Crystal record: InFeBr6 (P-1)

InFeBr6 was modelled from InFeF6 (R-3; itself a constructed crystal) by replacing F by Br.

The geometry is from HSE06 (our DFT code, 420 eV cutoff) under symmetry constraints. Values from r2SCAN (our DFT code) and r2SCAN+rVV10 (our DFT code) follow a separate relaxation.

Computing times, on virtual CPUs of a shared AMD EPYC server
Method | k-points | One run
HSE06 (our DFT code) | 3×3×2 | 43 s on 4 CPUs
r2SCAN (our DFT code) | 4×4×3 | 81 s on 2 CPUs
r2SCAN+rVV10 (our DFT code) | 4×4×3 | 29 s on 4 CPUs
MS1 (VASP) | 4×4×3 | not given
r2SCANh (VASP) | 2×2×2 | not given
One run is the wall time to compute the 16-atom cell from scratch, at fixed geometry with those k-points, plus any analysis of its bands, orbitals and charges, which differs between methods. Semilocal runs correct the energies, forces and stresses of HSE06 (our DFT code) for a coarse k-mesh, and a single run's time leaves them out.

To within 0.02 Å, the relaxed crystal has the higher symmetry R-3. In a test of crystals so near a higher symmetry, about one in twenty had stopped over 1 meV per atom short of its minimum. The formation energy's elemental references include the Br2 molecule. The HSE06 k-mesh is coarse, which can put its gap about 0.05 eV off. Bulk InFeBr6 was computed with one antiparallel order, which can lower its symmetry. At its relaxed geometry under PBEsol, the parallel order ends about 45 meV per magnetic atom higher, and no other order was tried.

{"space_group": "P-1 (No. 2)", "abc_angstrom": [6.616, 6.616, 7.066], "angles": [90.01, 117.9, 120], "sites": [["Br", "2i", 0.4826, 0.3978, 0.2425], ["Br", "2i", 0.8445, 0.0847, 0.2427], ["Br", "2i", 0.1578, 0.7601, 0.2428], ["Fe", "1a", 0, 0, 0], ["In", "1g", 0, 0.5, 0.5]]}

At 0 K, HSE06 finds no imaginary vibration at the zone centre.

Property | HSE06 | r2SCAN | r2SCAN+rVV10
Band gap (eV) | 1.75 | 0.92 | 0.90
Formation energy (eV/atom) | −0.813 | −0.896 | −0.992
Volume per atom (Å³) | 28.17 | 27.82 | 26.96
Harmonic-mean electron mass (m_e) | n/a | 1.728 | 1.803
Harmonic-mean hole mass (m_e) | n/a | 0.78 | 0.75

PBEsol in our DFT code disagrees on the band gap, giving 0.38 eV. Local-orbital PBEsol in the program GPAW disagrees on the band gap, giving 0.44 eV. PBEsol+DMFT in the program w2dynamics has no result, as it moved more charge than its fixed density allows.